Relaxed structures from a DFT study of interstitial Na at the I1 stacking fault on (0001) in InN (P63mc)

They can include metastable forms and reference structures, such as a clean host or a free molecule. Learned potentials proposed many of the starting structures, and made any amorphous part.

A guest at one site (In108N108Na, charge +1), relaxed in r2SCAN:
217
Lattice="10.6427 -6.1446 0 0 12.2892 0 -1.7738 1.0241 25.7689" pbc="T T T"
In 8.876 -3.083 -0.002
In 3.481 -0.038 0.046
In 7.158 -0.038 0.046
In 5.319 3.146 0.046
In 0.012 6.141 -0.002
In 10.627 6.141 -0.001
In 3.542 6.157 -0.001
In 7.097 6.157 -0.001
In 1.763 9.206 -0.002
N 5.32 -3.069 2.155
N 8.869 -3.074 2.162
N 3.54 -0.004 2.186
N 7.099 -0.004 2.186
N 1.775 3.07 2.155
N 5.32 3.079 2.186
N 8.864 3.07 2.155
N 0 6.143 2.162
N 3.546 6.146 2.162
N 7.093 6.146 2.162
N 1.77 9.215 2.162
N -0.004 12.287 2.162
In 7.094 -4.094 2.861
In 5.32 -1.03 2.874
In 8.881 -1.033 2.877
In 0.001 2.046 2.861
In 3.541 2.05 2.874
In 7.098 2.05 2.874
In 1.775 5.119 2.861
In 5.32 5.136 2.877
In 8.865 5.119 2.861
In -0.004 8.191 2.861
In 3.546 8.195 2.861
In 1.758 11.257 2.877
N 7.093 -4.096 5.025
N 5.32 -1.025 5.032
N 8.869 -1.026 5.035
N -0.001 2.048 5.025
N 3.546 2.048 5.032
N 7.094 2.048 5.032
N 1.773 5.119 5.025
N 5.32 5.123 5.035
N 8.867 5.119 5.025
N -0.003 8.192 5.025
N 3.546 8.193 5.025
N 1.77 11.263 5.035
In 8.868 -3.076 5.726
In 3.545 -0.001 5.728
In 7.094 -0.001 5.728
In 1.771 3.073 5.727
In 5.319 3.073 5.728
In 8.869 3.073 5.727
In 0.001 6.145 5.726
In 3.544 6.146 5.726
In 7.096 6.146 5.726
In 1.771 9.213 5.726
In 5.32 9.215 5.727
In -0.004 12.29 5.726
N 8.867 -3.074 7.89
N -0.002 0 7.891
N 3.546 0 7.891
N 7.093 0 7.892
N 1.772 3.072 7.891
N 5.319 3.072 7.891
N 8.868 3.072 7.891
N -0.001 6.144 7.89
N 3.545 6.144 7.89
N 7.094 6.145 7.89
N 1.772 9.215 7.89
N 5.32 9.216 7.891
In 7.094 -4.097 8.585
In 5.319 -1.025 8.584
In 8.868 -1.025 8.582
In -0.001 2.048 8.584
In 3.546 2.048 8.585
In 7.093 2.049 8.584
In 1.772 5.12 8.584
In 5.32 5.12 8.583
In 8.868 5.12 8.584
In -0.002 8.192 8.585
In 3.546 8.192 8.584
In 1.772 11.264 8.583
N 1.774 -1.025 10.75
N 8.866 -1.024 10.749
N 5.321 5.119 10.75
N 7.094 -4.097 10.752
N 5.318 -1.025 10.75
N -0.001 2.049 10.751
N 3.546 2.048 10.752
N 7.093 2.049 10.75
N 1.771 5.119 10.751
N 8.869 5.121 10.751
N -0.002 8.192 10.752
N 3.546 8.191 10.751
In 8.868 -3.072 11.442
In 0.001 0.001 11.441
In 3.546 0 11.445
In 7.091 0.001 11.44
In 1.773 3.072 11.446
In 5.319 3.072 11.445
In 8.867 3.073 11.442
In -0.002 6.143 11.442
In 3.546 6.141 11.441
In 7.094 6.143 11.442
In 1.773 9.216 11.442
In 5.319 9.216 11.442
N 8.868 -3.071 13.619
N 0.003 0.002 13.616
N 3.546 0.001 13.622
N 7.089 0.002 13.616
N 1.773 3.071 13.623
N 5.318 3.071 13.622
N 8.866 3.074 13.619
N -0.003 6.142 13.619
N 3.546 6.139 13.616
N 7.094 6.142 13.619
N 1.774 9.216 13.619
N 5.318 9.216 13.619
In 8.87 -5.122 14.303
In 3.546 -2.047 14.313
In 7.092 -2.046 14.303
In 1.774 1.024 14.317
In 5.318 1.025 14.317
In 8.864 1.023 14.303
In 0 4.095 14.313
In 3.546 4.094 14.317
In 7.091 4.095 14.313
In 1.774 7.166 14.303
In 5.318 7.166 14.303
In -0.001 10.243 14.303
N 8.873 -5.122 16.474
N 3.546 -2.046 16.489
N 7.091 -2.043 16.474
N 1.776 1.026 16.493
N 5.316 1.026 16.492
N 8.861 1.023 16.474
N 0 4.095 16.489
N 3.546 4.091 16.493
N 7.091 4.095 16.489
N 1.776 7.163 16.474
N 5.315 7.163 16.474
N 0 10.246 16.474
In 8.86 -3.074 17.149
In 8.875 3.071 17.149
In -0.005 6.151 17.149
In 7.096 6.151 17.149
In 1.767 9.21 17.149
In 5.324 9.21 17.149
In 0.001 0.001 17.169
In 3.546 0 17.179
In 7.09 0.001 17.169
In 1.772 3.071 17.179
In 5.319 3.071 17.179
In 3.546 6.141 17.169
N 8.847 -3.073 19.321
N 0.007 0.004 19.346
N 7.085 0.004 19.346
N 8.888 3.072 19.321
N 3.546 6.134 19.346
N -0.012 6.162 19.321
N 7.104 6.162 19.321
N 1.762 9.199 19.321
N 5.33 9.199 19.321
N 3.546 -0.01 19.365
N 1.763 3.077 19.365
N 5.328 3.077 19.365
In 8.874 -5.112 20.019
In 7.082 -2.047 20.019
In 1.774 1.025 20.044
In 5.317 1.025 20.045
In 8.86 1.033 20.019
In -0.037 4.116 19.966
In 3.546 4.093 20.045
In 7.128 4.116 19.966
In 1.768 7.157 20.019
In 5.324 7.157 20.02
In 0.01 10.242 20.019
In 3.546 10.2 19.966
N -0.117 4.162 22.139
N 7.209 4.162 22.139
N 3.546 10.108 22.139
N 8.896 -5.097 22.194
N 7.058 -2.036 22.194
N 1.817 1.05 22.241
N 5.274 1.05 22.241
N 8.838 1.048 22.194
N 3.546 4.044 22.241
N 1.766 7.131 22.194
N 5.326 7.131 22.194
N 0.034 10.254 22.194
In 3.546 -0.198 22.784
In 1.6 3.171 22.784
In 5.491 3.171 22.784
In 8.818 -3.06 22.895
In 0.02 0.012 22.895
In 7.072 0.012 22.895
In 8.916 3.085 22.895
In 3.546 6.119 22.895
In -0.037 6.18 22.895
In 7.129 6.18 22.895
In 1.759 9.168 22.895
In 5.333 9.168 22.895
Na 3.546 2.048 23.989
N 3.546 0.014 25.024
N 1.785 3.065 25.025
N 5.307 3.065 25.025
N 5.32 -3.064 25.06
N 8.874 -3.078 25.06
N 7.119 -0.015 25.063
N 8.86 3.067 25.061
N 0.006 6.14 25.061
N 7.086 6.14 25.061
N 3.546 6.174 25.063
N 1.772 9.225 25.061
N -0.028 12.274 25.063
In 3.546 -2.037 25.761
In 0.009 4.09 25.76
In 7.083 4.09 25.76

A guest at one site (In108N108Na, charge +1), relaxed in r2SCAN:
217
Lattice="10.6427 -6.1446 0 0 12.2892 0 -1.7738 1.0241 25.7689" pbc="T T T"
N 5.323 -3.07 2.163
N 8.874 -3.074 2.163
N 0.001 0.001 2.167
N 3.547 0.001 2.166
N 7.095 -0.001 2.163
N 1.774 3.072 2.167
N 5.316 3.07 2.16
N 8.868 3.075 2.165
N 0.002 6.145 2.164
N 3.545 6.145 2.165
N 7.096 6.143 2.164
N 1.774 9.223 2.16
In 7.098 -4.095 2.841
In 8.87 -1.026 2.841
In 7.092 2.049 2.84
In 5.32 5.118 2.841
In 0.003 8.196 2.841
In 3.546 8.196 2.84
In 1.774 -1.021 2.855
In 5.32 -1.022 2.85
In 0.002 2.048 2.855
In 3.546 2.048 2.855
In 1.774 5.119 2.852
In 8.871 5.123 2.852
N 7.102 -4.095 5.011
N 1.774 -1.019 5.03
N 5.32 -1.022 5.026
N 8.872 -1.029 5.011
N 0.004 2.047 5.031
N 3.544 2.047 5.03
N 7.088 2.049 5.01
N 1.774 5.12 5.027
N 5.319 5.115 5.011
N 8.871 5.122 5.027
N 0.004 8.199 5.011
N 3.544 8.2 5.011
In 8.872 -3.073 5.706
In 0 0.001 5.716
In 3.548 0.001 5.715
In 7.104 0.002 5.685
In 1.774 3.073 5.716
In 5.319 3.071 5.706
In 8.865 3.065 5.685
In 7.087 6.146 5.686
In -0.005 6.152 5.686
In 3.553 6.153 5.685
In 1.774 9.221 5.706
In 5.325 9.21 5.685
N 8.877 -3.076 7.882
N 3.56 -0.006 7.902
N 7.119 0 7.856
N 1.774 3.087 7.902
N 5.313 3.068 7.882
N 8.856 3.053 7.856
N 7.071 6.144 7.857
N -0.011 6.167 7.857
N 3.559 6.167 7.856
N 1.774 9.227 7.882
N 5.334 9.198 7.856
N -0.011 12.283 7.902
In 5.361 -1.046 8.495
In 8.829 5.098 8.495
In 1.774 5.167 8.495
In 1.774 -1.02 8.581
In 8.883 -1.026 8.557
In 0.003 2.047 8.581
In 3.545 2.047 8.581
In 7.086 2.038 8.557
In 5.307 5.118 8.557
In -0.004 8.207 8.557
In 3.553 8.207 8.557
In 7.105 8.183 8.557
N 5.469 -1.108 10.671
N 8.917 -1.04 10.731
N 7.057 2.016 10.731
N 8.722 5.036 10.671
N 5.274 5.105 10.731
N 1.774 5.291 10.671
N -0.009 8.243 10.731
N 3.557 8.243 10.731
N 7.134 8.161 10.731
N 1.774 -0.964 10.77
N 0.051 2.019 10.77
N 3.497 2.02 10.77
In 3.767 -0.125 11.328
In 1.774 3.326 11.328
In -0.219 12.163 11.327
In 8.9 -3.089 11.438
In 7.162 -0.017 11.441
In 8.82 3.024 11.441
In 5.291 3.056 11.438
In 7.028 6.128 11.441
In -0.018 6.212 11.441
In 3.566 6.212 11.441
In 5.37 9.169 11.441
In 1.774 9.253 11.438
Na 1.774 1.025 12.167
N 5.323 -3.068 13.61
N 8.874 -3.074 13.612
N 0.046 0.027 13.57
N 3.503 0.027 13.57
N 7.093 -0.001 13.61
N 1.774 3.021 13.57
N 5.317 3.07 13.612
N 8.868 3.077 13.61
N 0.004 6.145 13.61
N 3.544 6.144 13.61
N 7.098 6.143 13.61
N 1.774 9.224 13.612
In 8.885 -5.127 14.305
In 7.103 -2.052 14.318
In 3.547 -2.03 14.305
In 5.306 1.018 14.305
In 8.869 1.025 14.323
In 0.015 4.088 14.305
In 3.533 4.088 14.305
In 7.088 4.093 14.318
In 1.774 7.178 14.318
In 5.322 7.17 14.323
In 0.002 10.259 14.305
In 1.774 1.025 14.603
N 8.875 -5.123 16.475
N 3.548 -2.04 16.475
N 7.098 -2.049 16.483
N 5.316 1.021 16.475
N 8.869 1.025 16.483
N 0.006 4.094 16.475
N 3.542 4.094 16.475
N 7.092 4.096 16.483
N 1.774 7.173 16.483
N 5.321 7.17 16.483
N 0 10.249 16.475
N 1.774 1.025 16.677
In 5.322 -3.072 17.178
In 8.872 -3.073 17.179
In 3.59 -0.024 17.247
In 7.096 0.001 17.178
In 1.774 3.123 17.247
In 5.318 3.071 17.18
In 8.868 3.073 17.178
In 0 6.147 17.178
In 3.548 6.146 17.178
In 7.094 6.145 17.178
In 1.774 9.222 17.18
In -0.043 12.265 17.247
N 5.32 -3.071 19.344
N 8.87 -3.072 19.346
N 7.095 0.002 19.344
N 5.321 3.073 19.346
N 8.87 3.073 19.344
N 0 6.145 19.344
N 3.548 6.144 19.344
N 7.096 6.146 19.344
N 1.774 9.219 19.346
N 3.558 -0.005 19.393
N 1.774 3.085 19.393
N -0.01 12.284 19.393
In 7.094 -2.047 20.042
In 8.869 1.025 20.042
In 7.097 4.098 20.042
In 1.774 7.168 20.042
In 5.321 7.169 20.042
In 8.858 -5.114 20.062
In 1.774 1.025 20.055
In 5.333 1.031 20.063
In -0.011 4.104 20.062
In 3.558 4.104 20.063
In -0.001 10.229 20.063
In 3.548 10.229 20.063
N 8.865 -5.118 22.223
N 7.095 -2.047 22.209
N 1.774 1.025 22.22
N 5.325 1.027 22.224
N 8.869 1.025 22.208
N -0.004 4.099 22.223
N 3.551 4.099 22.224
N 7.096 4.098 22.209
N 1.774 7.169 22.209
N 5.321 7.169 22.208
N 0 10.238 22.224
N 3.548 10.238 22.224
In 5.325 -3.074 22.908
In 8.866 -3.07 22.913
In -0.001 0.001 22.907
In 3.548 0.001 22.907
In 7.099 -0.001 22.908
In 1.773 3.074 22.907
In 5.325 3.075 22.913
In 8.866 3.071 22.908
In 0 6.149 22.908
In 3.548 6.149 22.908
In 7.092 6.144 22.908
In 1.774 9.214 22.913
N 5.323 -3.072 25.075
N 8.87 -3.072 25.078
N 0 0.003 25.074
N 3.547 0.001 25.075
N 7.097 0 25.075
N 1.772 3.073 25.074
N 5.322 3.074 25.079
N 8.868 3.073 25.075
N 0 6.145 25.075
N 3.547 6.147 25.075
N 7.095 6.145 25.075
N 1.774 9.217 25.079
In 3.549 -2.047 25.761
In 7.097 -2.048 25.764
In -1.774 1.025 25.765
In 1.773 1.025 25.764
In 5.321 1.023 25.761
In 0 4.097 25.765
In 3.545 4.097 25.76
In 7.095 4.099 25.765
In -1.773 7.169 25.764
In 1.773 7.169 25.765
In 5.322 7.169 25.764
In -0.001 10.244 25.76

A guest at one site (In108N108Na, charge +1), relaxed in r2SCAN:
217
Lattice="10.6427 -6.1446 0 0 12.2892 0 -1.7738 1.0241 25.7689" pbc="T T T"
Na 1.774 1.025 1.083
N 0.012 0.008 2.119
N 3.535 0.008 2.119
N 1.774 3.058 2.119
N 5.313 -3.068 2.154
N 8.843 -3.057 2.157
N 7.088 0.005 2.154
N 5.347 3.088 2.157
N 8.877 3.077 2.154
N -0.001 6.136 2.154
N 3.548 6.136 2.154
N 7.102 6.15 2.154
N 1.774 9.188 2.157
In 5.311 -1.017 2.854
In 8.859 -1.013 2.861
In -0.065 2.086 2.909
In 3.612 2.086 2.909
In 7.108 2.052 2.861
In 1.774 5.109 2.854
In 5.331 5.131 2.861
In 8.879 5.127 2.854
In -0.004 8.18 2.861
In 3.552 8.18 2.861
In 7.082 8.196 2.861
In 1.774 11.191 2.909
N 7.093 -4.095 5.025
N 5.318 -1.022 5.018
N 8.867 -1.022 5.025
N 7.097 2.05 5.025
N -0.006 2.052 5.049
N 3.554 2.052 5.049
N 1.774 5.117 5.018
N 5.324 5.122 5.025
N 8.873 5.123 5.018
N 0 8.191 5.025
N 3.548 8.191 5.025
N 1.774 11.258 5.049
In 5.319 -3.071 5.724
In 8.855 -3.064 5.74
In 3.553 -0.002 5.737
In 7.093 0.002 5.724
In 1.774 3.078 5.737
In 5.336 3.081 5.74
In 8.872 3.074 5.724
In 0 6.142 5.724
In 3.548 6.142 5.724
In 7.098 6.147 5.724
In 1.774 9.201 5.74
In -0.004 12.287 5.737
N 5.321 -3.071 7.888
N 8.867 -3.071 7.898
N 0 0 7.895
N 3.548 0 7.896
N 7.094 0 7.888
N 1.774 3.073 7.895
N 5.324 3.074 7.898
N 8.87 3.073 7.888
N 0.001 6.144 7.888
N 3.548 6.144 7.888
N 7.097 6.145 7.888
N 1.774 9.215 7.898
In 1.774 -1.025 8.591
In 5.324 -1.025 8.591
In 8.869 -1.021 8.589
In 0 2.049 8.59
In 3.549 2.049 8.591
In 7.099 2.048 8.589
In 1.775 5.123 8.59
In 5.323 5.124 8.59
In 8.868 5.12 8.59
In -0.001 8.191 8.59
In 3.55 8.191 8.589
In 7.093 8.192 8.589
N 7.095 -4.096 10.753
N 1.775 -1.024 10.755
N 5.322 -1.024 10.754
N 8.87 -1.023 10.753
N 0.001 2.048 10.753
N 3.549 2.049 10.755
N 7.097 2.048 10.753
N 1.775 5.121 10.754
N 5.323 5.122 10.754
N 8.87 5.12 10.754
N 0 8.192 10.754
N 3.549 8.192 10.753
In 8.87 -3.072 11.449
In 0.001 0.001 11.45
In 1.774 3.072 11.45
In 5.323 3.073 11.449
In 1.775 9.216 11.449
In 5.322 -3.072 11.451
In 3.548 0 11.45
In 7.096 0 11.451
In 8.87 3.072 11.451
In 0.001 6.144 11.45
In 3.549 6.145 11.451
In 7.097 6.145 11.451
N 5.323 -3.073 13.624
N 8.871 -3.073 13.622
N 0.001 0.002 13.622
N 3.547 0.001 13.623
N 7.096 0 13.624
N 1.773 3.071 13.622
N 5.322 3.072 13.623
N 8.87 3.072 13.624
N 0.001 6.143 13.623
N 3.548 6.144 13.624
N 7.097 6.145 13.623
N 1.775 9.217 13.623
In 8.871 -5.12 14.32
In 3.549 -2.047 14.317
In 7.098 -2.05 14.316
In 1.774 1.024 14.32
In 5.322 1.023 14.317
In 8.871 1.024 14.318
In 0.001 4.095 14.32
In 3.546 4.095 14.316
In 7.096 4.097 14.317
In 1.774 7.168 14.317
In 5.323 7.168 14.318
In 0.001 10.243 14.316
N 8.871 -5.12 16.491
N 7.101 -2.051 16.485
N 3.549 -2.047 16.487
N 1.773 1.025 16.491
N 5.321 1.022 16.487
N 8.872 1.024 16.487
N 0.001 4.095 16.491
N 3.544 4.093 16.485
N 7.095 4.098 16.487
N 1.773 7.168 16.487
N 5.323 7.167 16.487
N 0.001 10.246 16.485
In 5.325 -3.072 17.166
In 8.871 -3.073 17.18
In 0.001 0.002 17.18
In 3.546 0.001 17.175
In 7.097 -0.003 17.166
In 1.773 3.071 17.18
In 5.319 3.073 17.166
In 8.872 3.074 17.166
In 0.001 6.142 17.175
In 3.547 6.142 17.166
In 7.098 6.146 17.175
In 1.773 9.219 17.166
N 5.328 -3.071 19.336
N 7.098 -0.006 19.336
N 5.316 3.073 19.337
N 8.874 3.077 19.336
N 3.546 6.139 19.336
N 1.77 9.222 19.337
N 8.873 -3.074 19.355
N 0.001 0.004 19.355
N 3.546 0.001 19.351
N 1.771 3.07 19.355
N 0.001 6.142 19.351
N 7.098 6.146 19.351
In 8.87 -5.12 20.041
In 7.099 -2.05 20.031
In 1.774 1.024 20.041
In 5.329 1.025 20.012
In 8.865 1.03 20.012
In 0.001 4.096 20.041
In 3.545 4.095 20.032
In 7.093 4.089 20.012
In 1.779 7.175 20.012
In 5.314 7.17 20.012
In 0 10.244 20.031
In 3.551 10.234 20.012
N 7.104 -2.053 22.209
N 1.783 1.019 22.228
N 5.342 1.024 22.183
N 8.859 1.042 22.183
N 0 4.107 22.228
N 3.539 4.092 22.209
N 7.085 4.079 22.183
N 1.784 7.186 22.183
N 5.301 7.169 22.183
N 8.86 7.164 22.228
N 3.558 10.224 22.183
N 0 10.251 22.209
In 3.583 -0.02 22.828
In 7.06 6.125 22.828
In 0 6.185 22.828
In 8.871 -3.073 22.907
In 0 0.003 22.907
In 7.107 -0.001 22.882
In 1.772 3.071 22.907
In 5.314 3.064 22.882
In 8.865 3.083 22.882
In 3.536 6.143 22.882
In 1.778 9.228 22.882
In 5.329 9.208 22.882
N 3.663 -0.066 25.002
N 6.98 6.079 25.002
N 0 6.278 25.002
N 7.131 -0.013 25.057
N 0 0.052 25.103
N -1.729 3.047 25.103
N 1.729 3.047 25.103
N 5.292 3.049 25.057
N 8.863 3.11 25.057
N 3.512 6.132 25.057
N 5.35 9.193 25.057
N 1.78 9.255 25.057
In 1.945 0.926 25.646
In 0 4.295 25.646
In 8.698 7.07 25.646
In 7.116 -2.06 25.757
In 5.37 1.012 25.758
In 8.855 1.073 25.758
In 3.526 4.084 25.757
In 7.06 4.061 25.758
In 1.787 7.218 25.758
In 5.272 7.156 25.758
In 3.583 10.205 25.758
In 0 10.266 25.757

A guest at one site (In108N108Na, charge +1), relaxed in r2SCAN:
217
Lattice="10.6427 -6.1446 0 0 12.2892 0 -1.7738 1.0241 25.7689" pbc="T T T"
In 3.612 -0.037 0.047
In 7.108 -0.003 -0.001
In 10.638 0.014 -0.001
In 1.774 3.147 0.046
In 8.859 3.063 -0.001
In 7.082 6.142 -0.001
In 10.578 6.108 0.046
In 3.551 6.158 -0.001
In 5.33 9.207 -0.001
N 5.323 -3.073 2.162
N 8.872 -3.074 2.156
N 3.553 -0.003 2.187
N 7.097 -0.001 2.162
N 1.774 3.08 2.186
N 5.318 3.071 2.156
N 8.867 3.072 2.162
N 0 6.147 2.162
N 3.547 6.147 2.162
N 7.093 6.144 2.162
N 1.774 9.221 2.156
N -0.006 12.286 2.186
In 7.097 -4.097 2.862
In 5.335 -1.032 2.878
In 8.871 -1.025 2.862
In 7.093 2.047 2.862
In -0.005 2.052 2.874
In 3.552 2.051 2.875
In 1.774 5.137 2.878
In 5.319 5.12 2.862
In 8.855 5.113 2.878
In 0 8.196 2.862
In 3.548 8.196 2.862
In 1.774 11.26 2.875
N 7.096 -4.096 5.026
N 1.774 -1.024 5.033
N 5.323 -1.025 5.036
N 8.87 -1.025 5.026
N 0 2.049 5.033
N 3.548 2.049 5.033
N 7.094 2.048 5.026
N 1.774 5.123 5.036
N 5.321 5.12 5.026
N 8.867 5.12 5.036
N 0 8.194 5.026
N 3.547 8.194 5.026
In 8.868 -3.071 5.728
In -0.001 0 5.729
In 3.549 0 5.729
In 7.098 0.001 5.727
In 1.774 3.074 5.729
In 5.323 3.074 5.728
In 8.868 3.07 5.727
In -0.002 6.147 5.727
In 3.55 6.147 5.727
In 7.093 6.146 5.727
In 1.774 9.215 5.728
In 5.322 9.214 5.727
N 5.322 -3.073 7.891
N 8.869 -3.072 7.891
N 0 0.001 7.892
N 3.547 0 7.893
N 7.096 0 7.891
N 1.773 3.072 7.892
N 5.322 3.073 7.892
N 8.869 3.071 7.891
N -0.001 6.145 7.891
N 3.548 6.145 7.891
N 7.095 6.145 7.891
N 1.774 9.216 7.892
In 7.096 -4.096 8.585
In 1.773 -1.024 8.585
In 5.322 -1.024 8.583
In 8.869 -1.024 8.585
In 0 2.049 8.586
In 3.548 2.049 8.585
In 7.095 2.048 8.586
In 1.774 5.121 8.584
In 5.322 5.121 8.585
In 8.869 5.12 8.583
In 0 8.192 8.585
In 3.548 8.193 8.586
N 7.096 -4.095 10.751
N 1.772 -1.024 10.751
N 5.32 -1.023 10.75
N 8.868 -1.025 10.751
N 0 2.048 10.753
N 3.547 2.05 10.751
N 7.095 2.048 10.753
N 1.775 5.12 10.75
N 5.323 5.122 10.751
N 8.871 5.12 10.75
N 0 8.191 10.751
N 3.548 8.193 10.753
In 5.322 -3.071 11.443
In 8.869 -3.073 11.447
In 0 0 11.446
In 3.546 0.001 11.441
In 7.094 -0.001 11.443
In 1.774 3.072 11.446
In 5.321 3.073 11.443
In 8.87 3.072 11.443
In 0 6.142 11.441
In 3.548 6.144 11.443
In 7.098 6.146 11.441
In 1.773 9.217 11.443
N 5.322 -3.071 13.619
N 8.87 -3.073 13.623
N 0 0.001 13.623
N 3.543 0.003 13.616
N 7.094 -0.002 13.619
N 1.773 3.072 13.623
N 5.32 3.074 13.619
N 8.871 3.072 13.619
N 0 6.139 13.617
N 3.548 6.143 13.619
N 7.1 6.147 13.617
N 1.772 9.217 13.619
In 8.871 -5.12 14.318
In 3.546 -2.045 14.304
In 7.097 -2.049 14.314
In 1.772 1.025 14.318
In 5.318 1.023 14.304
In 8.871 1.022 14.304
In 0 4.094 14.318
In 3.545 4.095 14.314
In 7.096 4.099 14.304
In 1.772 7.166 14.304
In 5.324 7.168 14.304
In 0 10.243 14.314
N 8.872 -5.118 16.493
N 3.545 -2.042 16.474
N 7.097 -2.05 16.489
N 1.77 1.026 16.493
N 5.314 1.023 16.474
N 8.872 1.019 16.474
N 0 4.092 16.493
N 3.545 4.095 16.489
N 7.097 4.102 16.474
N 1.769 7.163 16.474
N 5.327 7.168 16.474
N 0 10.243 16.489
In 7.092 0.007 17.15
In 5.329 3.071 17.15
In 8.864 3.066 17.15
In 3.55 6.152 17.15
In 1.778 9.211 17.15
In 5.313 9.216 17.15
In 8.869 -3.073 17.18
In 0 0.001 17.18
In 3.544 0.002 17.169
In 1.773 3.072 17.18
In 0 6.141 17.17
In 7.098 6.146 17.17
N 3.539 0.005 19.347
N 7.085 0.018 19.321
N 5.341 3.073 19.321
N 8.858 3.055 19.321
N 0 6.135 19.347
N 7.103 6.15 19.347
N 3.557 6.163 19.321
N 1.784 9.199 19.321
N 5.301 9.217 19.321
N 8.86 -3.067 19.366
N 1.782 3.078 19.366
N 0 12.279 19.366
In 8.871 -5.119 20.045
In 7.06 -2.028 19.966
In 1.771 1.026 20.045
In 5.314 1.033 20.02
In 8.864 1.014 20.02
In 0 4.094 20.045
In 3.582 4.117 19.966
In 7.106 4.098 20.02
In 1.778 7.158 20.02
In 5.328 7.178 20.02
In 0 10.201 19.966
In 3.536 10.243 20.02
N 6.979 -1.981 22.14
N 3.662 4.164 22.139
N 0 10.109 22.14
N 8.914 -5.094 22.241
N 5.292 1.049 22.195
N 8.862 0.987 22.195
N 1.728 1.051 22.241
N 0 4.045 22.242
N 7.13 4.11 22.195
N 1.78 7.132 22.195
N 5.35 7.193 22.195
N 3.511 10.255 22.195
In 8.697 -2.973 22.784
In 1.945 3.172 22.784
In 0 12.092 22.784
In 3.526 0.013 22.895
In 7.059 0.037 22.896
In 8.855 3.024 22.896
In 5.37 3.086 22.896
In 0 6.12 22.895
In 3.583 6.181 22.896
In 7.116 6.158 22.895
In 1.787 9.169 22.896
In 5.272 9.23 22.896
Na 0 2.049 23.988
N 8.881 -3.079 25.025
N 0 0.015 25.025
N 1.761 3.066 25.025
N 5.328 -3.076 25.061
N 3.573 -0.014 25.063
N 7.102 -0.003 25.061
N 5.314 3.068 25.061
N 8.868 3.082 25.061
N 3.54 6.141 25.061
N 7.069 6.13 25.063
N 0 6.175 25.063
N 1.774 9.226 25.061
In 7.105 -2.054 25.761
In 3.537 4.091 25.761
In 0 10.254 25.761
